Relaxed structures: Cd3PBrI2

A uniaxial stress strained Cd3PBrI2 along [010]. Positive strain is tensile. Indices refer to the conventional cell of the ordered crystal (Pm). The atoms and the rest of the lattice relaxed, so that the only stress is the imposed one.

Cd3PBrI2 (Pm), relaxed in r2SCAN:
{"group": "Pm", "cell": {"a": 7.223, "b": 4.436, "c": 7.762, "beta": 91.28}, "sites": [["Br", "1b", 0.3692, 0.5, 0.5871], ["Cd", "1a", 0.0076, 0, 0.002], ["Cd", "1a", 0.5386, 0, 0.7446], ["Cd", "1b", 0.9732, 0.5, 0.5909], ["I", "1a", 0.3899, 0, 0.0776], ["I", "1b", 0.8761, 0.5, 0.2143], ["P", "1a", 0.8787, 0, 0.7035]]}

Cd3PBrI2 (Pm), -1.5% uniaxial strain along [010], relaxed in r2SCAN:
{"group": "Pm", "cell": {"a": 7.245, "b": 4.369, "c": 7.817, "beta": 91.18}, "sites": [["Br", "1b", 0.3696, 0.5, 0.5823], ["Cd", "1a", 0.007, 0, 0.0033], ["Cd", "1a", 0.5385, 0, 0.7436], ["Cd", "1b", 0.9759, 0.5, 0.591], ["I", "1a", 0.3889, 0, 0.0739], ["I", "1b", 0.8753, 0.5, 0.2183], ["P", "1a", 0.8782, 0, 0.7076]]}

Cd3PBrI2 (Pm), -1.5% uniaxial strain along [010], relaxed in PBEsol:
{"group": "Pm", "cell": {"a": 7.159, "b": 4.32, "c": 7.72, "beta": 91.9}, "sites": [["Br", "1b", 0.3671, 0.5, 0.5822], ["Cd", "1a", 0.0106, 0, 0.0036], ["Cd", "1a", 0.5364, 0, 0.7464], ["Cd", "1b", 0.9749, 0.5, 0.5881], ["I", "1a", 0.3933, 0, 0.0782], ["I", "1b", 0.8745, 0.5, 0.2154], ["P", "1a", 0.8766, 0, 0.7061]]}

Cd3PBrI2 (Pm), -0.75% uniaxial strain along [010], relaxed in r2SCAN:
{"group": "Pm", "cell": {"a": 7.235, "b": 4.403, "c": 7.79, "beta": 91.3}, "sites": [["Br", "1b", 0.3689, 0.5, 0.5851], ["Cd", "1a", 0.0076, 0, 0.0025], ["Cd", "1a", 0.5385, 0, 0.7443], ["Cd", "1b", 0.9741, 0.5, 0.5908], ["I", "1a", 0.3897, 0, 0.0759], ["I", "1b", 0.8762, 0.5, 0.216], ["P", "1a", 0.8782, 0, 0.7054]]}

Cd3PBrI2 (Pm), -0.75% uniaxial strain along [010], relaxed in PBEsol:
{"group": "Pm", "cell": {"a": 7.146, "b": 4.353, "c": 7.694, "beta": 91.85}, "sites": [["Br", "1b", 0.3675, 0.5, 0.5841], ["Cd", "1a", 0.0102, 0, 0.0033], ["Cd", "1a", 0.5366, 0, 0.7465], ["Cd", "1b", 0.9741, 0.5, 0.5883], ["I", "1a", 0.3933, 0, 0.0796], ["I", "1b", 0.8744, 0.5, 0.214], ["P", "1a", 0.8773, 0, 0.7043]]}

Cd3PBrI2 (Pm), +0.75% uniaxial strain along [010], relaxed in r2SCAN:
{"group": "Pm", "cell": {"a": 7.21, "b": 4.469, "c": 7.735, "beta": 91.3}, "sites": [["Br", "1b", 0.3692, 0.5, 0.5894], ["Cd", "1a", 0.0077, 0, 0.0015], ["Cd", "1a", 0.5386, 0, 0.745], ["Cd", "1b", 0.972, 0.5, 0.5909], ["I", "1a", 0.3902, 0, 0.0794], ["I", "1b", 0.8763, 0.5, 0.2124], ["P", "1a", 0.8791, 0, 0.7015]]}

Cd3PBrI2 (Pm), +0.75% uniaxial strain along [010], relaxed in PBEsol:
{"group": "Pm", "cell": {"a": 7.119, "b": 4.419, "c": 7.64, "beta": 91.76}, "sites": [["Br", "1b", 0.3684, 0.5, 0.5879], ["Cd", "1a", 0.0095, 0, 0.0027], ["Cd", "1a", 0.5369, 0, 0.7467], ["Cd", "1b", 0.9727, 0.5, 0.5887], ["I", "1a", 0.3933, 0, 0.0825], ["I", "1b", 0.8741, 0.5, 0.2109], ["P", "1a", 0.8785, 0, 0.7006]]}

Cd3PBrI2 (Pm), +1.5% uniaxial strain along [010], relaxed in r2SCAN:
{"group": "Pm", "cell": {"a": 7.197, "b": 4.502, "c": 7.706, "beta": 91.3}, "sites": [["Br", "1b", 0.3694, 0.5, 0.5917], ["Cd", "1a", 0.0077, 0, 0.0009], ["Cd", "1a", 0.5387, 0, 0.7454], ["Cd", "1b", 0.971, 0.5, 0.5908], ["I", "1a", 0.3905, 0, 0.0812], ["I", "1b", 0.8764, 0.5, 0.2105], ["P", "1a", 0.8795, 0, 0.6995]]}

Cd3PBrI2 (Pm), +1.5% uniaxial strain along [010], relaxed in PBEsol:
{"group": "Pm", "cell": {"a": 7.107, "b": 4.452, "c": 7.61, "beta": 91.76}, "sites": [["Br", "1b", 0.3685, 0.5, 0.5904], ["Cd", "1a", 0.0096, 0, 0.002], ["Cd", "1a", 0.5371, 0, 0.7474], ["Cd", "1b", 0.9715, 0.5, 0.5885], ["I", "1a", 0.3936, 0, 0.0846], ["I", "1b", 0.8741, 0.5, 0.2088], ["P", "1a", 0.8789, 0, 0.6984]]}

Cd3PBrI2 (Pm), +1.5% uniaxial strain along [010], other dimensions held, relaxed in r2SCAN:
{"group": "Pm", "cell": {"a": 7.222, "b": 4.502, "c": 7.762, "beta": 91.3}, "sites": [["Br", "1b", 0.3686, 0.5, 0.5927], ["Cd", "1a", 0.007, 0, 0.0005], ["Cd", "1a", 0.5387, 0, 0.7447], ["Cd", "1b", 0.9706, 0.5, 0.5918], ["I", "1a", 0.3897, 0, 0.0777], ["I", "1b", 0.8796, 0.5, 0.2118], ["P", "1a", 0.879, 0, 0.7008]]}

Cd3PBrI2 (Pm), +1.5% uniaxial strain along [010], other dimensions held, relaxed in PBEsol:
{"group": "Pm", "cell": {"a": 7.133, "b": 4.452, "c": 7.667, "beta": 91.79}, "sites": [["Br", "1b", 0.3672, 0.5, 0.5921], ["Cd", "1a", 0.0093, 0, 0.0012], ["Cd", "1a", 0.537, 0, 0.7468], ["Cd", "1b", 0.9707, 0.5, 0.5893], ["I", "1a", 0.393, 0, 0.0811], ["I", "1b", 0.878, 0.5, 0.2099], ["P", "1a", 0.8781, 0, 0.6996]]}
